Relaxed surfaces of PdVTe2 (Pmna)

Miller indices refer to the conventional cell with roughly a = 8.4 Å, b = 7.6 Å, c = 6.3 Å. A slab's termination, or an adsorbate's site, needn't be the most stable one. Unless it was free, the lattice is the bulk crystal's, which may come from another functional.

A (010) slab (8 Pd, 16 Te and 8 V atoms), relaxed in r2SCAN+rVV10:
32
Lattice="6.2366 0 0 0 8.4271 0 0 0 26.4789" pbc="T T F"
Te 4.677 2.107 7.291
Te 4.678 6.32 7.291
Te 1.698 0 8.062
Te 1.42 4.214 8.062
Pd 5.278 0 8.698
Pd 4.077 4.214 8.698
V 3.124 1.801 9.648
V 6.231 2.412 9.648
V 6.231 6.014 9.648
V 3.124 6.626 9.648
Pd 0.975 0 10.611
Pd 2.143 4.213 10.611
Te 4.555 0 11.227
Te 4.8 4.213 11.227
Te 1.559 2.107 12.02
Te 1.559 6.32 12.02
Te 4.677 2.107 14.458
Te 4.677 6.32 14.458
Te 1.682 0 15.251
Te 1.436 4.213 15.251
Pd 5.261 0 15.868
Pd 4.094 4.213 15.868
V 3.113 1.801 16.83
V 0.006 2.412 16.83
V 0.005 6.014 16.83
V 3.113 6.626 16.83
Pd 0.958 0 17.781
Pd 2.16 4.214 17.781
Te 4.538 0 18.417
Te 4.816 4.214 18.417
Te 1.56 2.107 19.188
Te 1.559 6.32 19.188
